Relaxed structures: P42/mnm IrO2(110) on Fm-3m RbCl(100)

2 cells of IrO2(110) on 2 of RbCl(100), with [1-10] along [001]; the film is strained by +3.7% and +3.7% in the plane and −1.5% along its normal. The learned potential PET-MAD placed the film on the substrate, for up to three pairs of terminations. DFT then relaxed up to 6 Å on each side of the interface, with the rest of the substrate held and the rest of the film rigid, and the same atoms of each slab alone.

The interface (12 Cl, 16 Ir, 32 O and 12 Rb atoms), relaxed in r2SCAN+rVV10:
72
Lattice="4.634 4.634 0 -4.634 4.634 0 0 0 44.8" pbc="T T F"
Cl -0.005 0.005 7.172
Rb -2.32 2.321 7.174
Rb 2.314 2.321 7.174
Cl -0.005 4.639 7.172
Rb 0.008 0.008 10.432
Cl -2.314 2.324 10.422
Cl 2.32 2.324 10.422
Rb 0.008 4.642 10.432
Cl 0 0 13.717
Rb -2.317 2.317 13.717
Rb 2.317 2.317 13.717
Cl 0 4.634 13.717
Rb 0 0 16.993
Cl -2.317 2.317 16.993
Cl 2.317 2.317 16.993
Rb 0 4.634 16.993
Rb 2.203 6.89 20.214
Cl 0.018 0.075 20.28
Cl -0.079 4.506 20.344
Rb -2.249 6.973 20.262
Cl 1.892 6.723 23.265
Rb -0.002 0.374 23.646
Rb -0.354 4.305 23.879
Cl -1.475 7.135 24.733
O -0.94 2.471 25.945
O -3.316 4.762 25.962
O 1.03 6.801 27.027
Ir 0.162 1.294 27.114
Ir -2.166 3.597 27.089
O 3.334 4.514 27.082
O -0.731 5.043 27.051
Ir -1.048 7.099 27.073
O 1.563 2.743 27.166
Ir 1.305 4.795 27.173
O -1.017 2.44 28.282
O -3.324 4.743 28.287
O -0.973 7.08 29.03
O 1.307 4.745 29.063
O 1.04 2.149 30.211
Ir -1.001 2.434 30.21
Ir 2.487 3.582 30.209
O -1.283 4.472 30.211
Ir -3.317 4.749 30.21
O 3.916 5.031 30.212
Ir 0.155 5.915 30.211
O 1.599 7.348 30.213
O 1.318 4.747 31.379
O -0.999 7.064 31.379
O -0.999 2.433 32.15
O -3.316 4.75 32.15
Ir 0.162 1.274 33.333
O 1.597 2.711 33.344
Ir -2.155 3.591 33.333
O 3.359 4.473 33.331
Ir 1.32 4.753 33.334
O -0.72 5.028 33.344
O 1.042 6.79 33.331
Ir -0.997 7.069 33.334
O -1.004 2.425 34.497
O -3.321 4.742 34.497
O 1.328 4.765 35.268
O -0.989 7.082 35.268
Ir -0.985 2.454 36.401
Ir -3.302 4.771 36.401
O 1.05 2.168 36.526
Ir 2.493 3.611 36.493
O -1.267 4.485 36.526
O 3.934 5.052 36.531
Ir 0.176 5.928 36.493
O 1.617 7.369 36.531
O 1.334 4.768 37.595
O -0.983 7.085 37.595

The strained slab of P42/mnm IrO2(110) alone (16 Ir and 32 O atoms), relaxed in r2SCAN+rVV10:
48
Lattice="4.634 4.634 0 -4.634 4.634 0 0 0 25.6" pbc="T T F"
O -0.992 2.436 6.989
O -3.31 4.753 6.989
Ir 0.166 1.277 8.115
O 1.605 2.717 8.095
Ir -2.151 3.594 8.114
O 3.36 4.471 8.094
O -0.711 5.034 8.095
O 1.042 6.788 8.094
Ir 1.324 4.753 8.193
Ir -0.993 7.069 8.192
O -0.995 2.434 9.308
O -3.312 4.75 9.308
O 1.32 4.748 10.085
O -0.997 7.064 10.085
O 1.038 2.149 11.24
Ir -0.998 2.431 11.238
Ir 2.478 3.588 11.247
O -1.28 4.467 11.24
Ir -3.315 4.748 11.238
O 3.917 5.029 11.239
Ir 0.161 5.905 11.247
O 1.6 7.346 11.238
O 1.318 4.745 12.414
O -0.999 7.062 12.414
O -0.999 2.431 13.185
O -3.316 4.748 13.185
Ir 0.162 1.272 14.368
O 1.597 2.709 14.379
Ir -2.155 3.589 14.368
O 3.359 4.471 14.366
Ir 1.32 4.751 14.369
O -0.72 5.026 14.379
O 1.042 6.788 14.366
Ir -0.997 7.068 14.369
O -1.005 2.423 15.532
O -3.322 4.74 15.532
O 1.328 4.763 16.303
O -0.989 7.08 16.303
Ir -0.986 2.452 17.436
Ir -3.303 4.769 17.436
Ir 2.493 3.609 17.528
Ir 0.176 5.926 17.528
O 1.049 2.166 17.561
O -1.268 4.483 17.561
O 3.933 5.05 17.566
O 1.616 7.367 17.566
O 1.333 4.766 18.63
O -0.984 7.083 18.63
